Relaxed structures from a DFT study of interstitial H in amorphous In-Ga oxide (In:Ga = 1:1)

They can include metastable forms and reference structures, such as a clean host or a free molecule. Learned potentials proposed many of the starting structures, and made any amorphous part.

A periodic cell (Ga36HIn36O108, charge -1), relaxed in HSE06:
181
Lattice="13.2648 0 0 0 13.2648 0 0 0 13.2648" pbc="T T T"
In 3.766 0.255 0.051
O 7.997 4.745 0.084
O 0.109 10.486 0.131
Ga 6.875 3.235 0.24
In 3.26 3.412 0.165
O 1.154 3.699 0.354
O 7.733 11.983 0.611
Ga 7.037 6.191 0.737
O 11.833 8.178 0.846
In 7.547 9.707 0.775
O 8.03 1.981 0.86
O 8.091 7.681 0.919
In 12.645 2.559 0.961
O 5.255 3.275 1.019
O 9.579 9.874 1.018
O 3.301 5.232 1.29
Ga 10.204 11.6 1.336
O 4.587 12.093 1.29
O 2.878 1.602 1.375
O 10.556 2.809 1.448
In 0.611 8.636 1.352
In 4.301 10.052 1.408
O 4.413 8.004 1.522
In 0.636 12.068 1.522
O 10.184 5.551 1.657
O 2.209 10.022 1.744
Ga 6.348 12.227 1.813
O 13.057 0.723 1.928
In 10.074 7.798 1.91
O 9.82 13.226 2.112
In 1.472 4.916 2.384
O 0.768 6.842 2.407
O 11.845 11.529 2.39
O 6.537 5.697 2.458
O 6.602 10.505 2.501
O 13.096 3.683 2.674
O 6.474 0.479 2.778
In 8.35 1.291 2.813
Ga 10.218 4.037 2.801
In 4.9 4.242 2.834
Ga 2.496 1.816 3.135
In 11.511 0.297 3.285
O 2.91 3.585 3.325
O 10.567 9.362 3.373
O 1.544 12.129 3.402
In 4.315 7.668 3.553
O 0.229 9.323 3.589
O 4.281 9.888 3.668
O 8.924 3.044 3.79
O 9.045 7.349 3.802
Ga 7.308 6.63 3.855
In 2.209 10.16 3.874
Ga 12.034 10.388 3.902
O 4.353 5.69 4.221
O 3.543 0.922 4.343
O 5.939 2.966 4.296
O 6.232 8.007 4.329
O 11.021 4.581 4.358
In 0.412 7.242 4.419
O 1.054 1.682 4.505
In 5.539 0.883 4.594
O 11.361 1.86 4.608
O 2.482 7.942 4.58
In 6.165 10.169 4.59
In 12.824 3.445 4.693
O 1.189 5.262 4.692
O 8.871 0.526 4.79
Ga 0.788 13.081 4.754
Ga 9.657 9.058 4.877
O 12.395 12.238 4.859
O 7.791 5.419 5.164
O 6.204 12.27 5.237
Ga 2.947 5.251 5.307
In 9.959 6.05 5.32
O 11.828 7.111 5.295
Ga 9.638 2.132 5.402
O 8.261 10.194 5.384
Ga 6.934 3.855 5.553
O 11.44 9.923 5.717
O 2.272 10.109 5.956
In 8.156 12.275 6.029
In 2.646 1.624 6.151
O 1.752 13.001 6.295
O 2.821 3.768 6.407
O 9.589 8.002 6.436
O 7.977 2.623 6.463
Ga 2.612 8.301 6.475
O 3.479 6.55 6.652
O 5.978 9.461 6.708
O 4.676 1.494 6.799
O 12.896 3.943 6.812
O 0.882 7.753 6.907
In 11.766 11.544 6.92
O 5.746 4.339 6.999
In 11.738 8.174 7.048
Ga 2.206 11.46 7.138
O 10.42 2.339 7.216
O 9.937 5.19 7.224
O 9.856 12.412 7.209
In 7.853 8.818 7.292
Ga 1.342 3.823 7.55
In 5.265 6.295 7.59
O 3.965 11.683 7.639
O 12.259 0.088 7.671
Ga 11.231 3.948 7.696
O 7.223 6.851 7.828
Ga 4.957 2.985 7.922
O 7.049 12.29 7.901
O 1.636 2.091 8.023
Ga 4.872 10.122 7.95
O 3.53 8.843 8.062
O 0.675 11.261 8.136
In 5.281 13.234 8.124
Ga 10.574 0.708 8.214
Ga 8.063 2.39 8.323
Ga 8.61 5.74 8.466
Ga 0.882 6.803 8.485
O 11.558 9.773 8.509
O 12.328 6.847 8.553
O 8.479 10.094 8.735
O 1.737 5.174 8.796
O 6.295 2.024 8.859
O 8.851 0.867 8.99
O 8.368 4.013 9.225
Ga 8.354 12.144 9.21
In 0.248 0.073 9.284
O 3.867 3.281 9.411
O 9.587 7.038 9.366
O 11.47 4.235 9.49
O 4.779 6.009 9.614
Ga 10.057 9.96 9.645
In 0.117 10.003 9.664
O 4.219 0.452 9.777
O 1.465 7.983 9.795
O 5.113 10.134 9.789
O 11.541 1.105 9.893
O 10.066 11.801 9.91
In 2.405 1.49 10.045
H 0.472 3.704 9.965
Ga 3.292 4.958 9.996
In 3.321 9.028 10.174
In 11.371 6.219 10.263
O 0.55 3.19 10.778
O 7.537 5.971 10.753
O 1.93 10.4 10.799
O 7.347 11.722 10.837
O 12.906 11.876 10.819
In 5.383 1.788 10.858
In 11.553 2.858 11.037
Ga 8.766 7.483 11.025
O 7.076 8.375 10.999
Ga 8.054 4.25 11.132
Ga 5.843 6.868 11.095
Ga 6.387 10.113 11.115
O 0.007 6.037 11.188
O 12.561 8.809 11.174
O 9.81 9.086 11.237
In 10.939 12.971 11.415
Ga 0.701 7.684 11.509
O 4.228 7.82 11.482
O 6.659 3.168 11.651
O 2.665 4.97 11.717
O 3.485 1.943 11.927
O 9.612 3.459 11.925
O 10.084 6.338 11.927
O 9.039 0.567 12.03
Ga 1.017 11.376 12.032
Ga 0.667 4.593 12.095
Ga 7.479 12.904 12.31
O 5.809 0.448 12.418
O 11.491 1.454 12.654
O 12.011 4.213 12.695
In 11.313 9.6 12.707
O 5.637 6.146 12.815
O 5.854 10.043 12.897
O 10.904 11.628 12.918
O 1.692 7.734 12.99
O 1.882 12.583 13.078
Ga 9.662 1.906 13.207
Ga 10.249 4.937 13.16
In 3.621 6.822 13.24

A periodic cell (Ga36In36O108), relaxed in r2SCAN:
180
Lattice="13.2648 0 0 0 13.2648 0 0 0 13.2648" pbc="T T T"
O 0.155 10.507 0.027
In 3.853 0.23 0.117
O 8.015 4.723 0.148
Ga 6.9 3.218 0.307
In 3.318 3.429 0.308
O 1.219 3.776 0.449
O 7.811 11.937 0.63
O 8.059 1.921 0.825
Ga 7.02 6.154 0.777
O 11.892 8.149 0.841
In 7.582 9.657 0.752
In 12.699 2.558 0.949
O 8.105 7.63 0.933
O 9.63 9.826 0.961
O 5.3 3.22 1.134
Ga 10.213 11.578 1.284
O 2.883 1.567 1.395
O 3.366 5.241 1.427
In 0.641 8.627 1.358
In 4.323 10.02 1.431
O 4.626 12.067 1.376
O 10.591 2.732 1.47
In 0.709 12.023 1.513
O 4.379 7.969 1.561
O 10.264 5.51 1.685
O 2.188 10.089 1.744
Ga 6.411 12.168 1.838
O 13.158 0.721 1.921
In 10.104 7.753 1.902
O 9.842 13.18 2.111
O 11.893 11.498 2.32
In 1.448 4.878 2.438
O 6.466 5.706 2.503
O 0.852 6.842 2.452
O 6.629 10.431 2.503
O 6.504 0.459 2.746
O 13.013 3.683 2.715
In 8.389 1.276 2.791
Ga 10.309 3.987 2.828
In 4.86 4.23 2.932
Ga 2.443 1.734 3.133
In 11.554 0.297 3.224
O 10.543 9.35 3.341
O 2.851 3.508 3.406
O 1.537 12.137 3.465
In 4.267 7.572 3.59
O 0.226 9.301 3.587
O 4.26 9.83 3.681
O 8.93 3.036 3.783
O 9.03 7.321 3.81
Ga 7.296 6.605 3.885
In 2.202 10.154 3.899
Ga 12.021 10.372 3.853
O 3.549 0.849 4.317
O 5.896 2.942 4.346
O 4.27 5.61 4.401
O 6.178 7.933 4.406
O 1.021 1.641 4.534
O 11.005 4.516 4.454
In 0.402 7.227 4.451
In 5.563 0.851 4.558
O 11.347 1.807 4.622
In 6.151 10.095 4.589
O 2.465 7.936 4.651
O 8.798 0.517 4.812
In 12.824 3.412 4.764
O 1.12 5.199 4.781
O 12.334 12.176 4.835
Ga 0.712 13.045 4.811
Ga 9.647 9.025 4.864
O 7.759 5.393 5.202
O 6.124 12.207 5.203
O 11.806 7.072 5.293
Ga 9.601 2.122 5.389
In 9.922 6.015 5.354
O 8.246 10.164 5.391
Ga 2.839 5.151 5.483
Ga 6.873 3.849 5.608
O 11.392 9.863 5.682
O 2.189 10.129 5.993
In 8.034 12.262 6.032
In 2.671 1.599 6.069
O 9.582 7.971 6.445
O 1.674 13.071 6.385
O 7.875 2.577 6.489
Ga 2.575 8.309 6.522
O 2.6 3.614 6.624
O 5.97 9.431 6.721
O 3.33 6.474 6.799
O 4.61 1.508 6.867
O 12.843 3.772 6.943
O 0.83 7.792 6.945
In 11.562 11.502 6.865
O 5.658 4.361 7.019
In 11.729 8.14 7.058
Ga 2.22 11.495 7.144
O 10.303 2.342 7.219
O 9.886 5.181 7.274
In 7.86 8.803 7.304
O 9.68 12.365 7.289
O 12.097 0.112 7.422
In 5.232 6.366 7.567
O 3.956 11.704 7.667
Ga 11.148 3.922 7.75
Ga 1.169 3.636 7.862
O 7.204 6.851 7.862
Ga 4.908 3.008 7.966
O 3.563 8.854 8.047
Ga 4.91 10.159 7.965
O 6.93 12.265 7.954
Ga 10.48 0.716 8.188
O 0.71 11.415 8.194
In 5.184 0.012 8.259
Ga 8.02 2.383 8.342
O 1.404 1.831 8.464
Ga 8.571 5.736 8.535
Ga 0.864 6.763 8.488
O 11.59 9.805 8.487
O 12.308 6.797 8.556
O 8.499 10.094 8.746
O 6.23 2.005 8.914
O 1.687 5.136 8.866
In 0.142 0.136 8.968
O 8.798 0.859 9.033
Ga 8.366 12.111 9.163
O 8.316 3.99 9.259
O 3.822 3.424 9.423
O 9.587 7.041 9.395
O 11.413 4.213 9.532
O 4.781 6.12 9.624
In 0.167 10.034 9.636
Ga 10.082 9.957 9.661
O 11.597 1.116 9.771
O 1.505 7.938 9.791
O 5.131 10.149 9.804
O 3.982 0.591 9.85
O 10.133 11.808 9.88
Ga 3.277 5.122 10.007
In 3.358 8.988 10.176
In 2.448 2.013 10.328
In 11.379 6.196 10.294
O 1.972 10.416 10.74
O 13.117 12.159 10.736
O 7.562 5.957 10.788
O 7.408 11.692 10.841
In 5.45 1.725 10.926
In 11.751 2.839 11.026
O 0.693 2.965 10.988
Ga 5.867 6.876 11.136
Ga 8.793 7.478 11.069
O 7.105 8.375 11.051
O 12.592 8.822 11.123
Ga 6.406 10.115 11.134
Ga 8.082 4.228 11.185
O 0.03 5.999 11.204
O 9.836 9.085 11.248
In 11.018 12.99 11.376
Ga 0.709 7.659 11.505
O 4.27 7.855 11.554
O 6.681 3.15 11.71
O 2.708 5.014 11.754
O 9.67 3.469 11.943
O 9.094 0.556 12.001
O 10.12 6.356 11.987
Ga 1.111 11.429 11.985
O 3.63 2.016 12.07
Ga 0.749 4.525 12.067
Ga 7.569 12.859 12.319
O 5.854 0.339 12.418
O 11.541 1.436 12.62
O 12.08 4.187 12.726
In 11.357 9.583 12.704
O 5.633 6.096 12.834
O 5.861 10.056 12.917
O 10.933 11.621 12.864
O 1.709 7.744 12.987
O 1.971 12.607 13.059
Ga 9.703 1.908 13.173
Ga 10.313 4.915 13.175
In 3.613 6.784 13.263
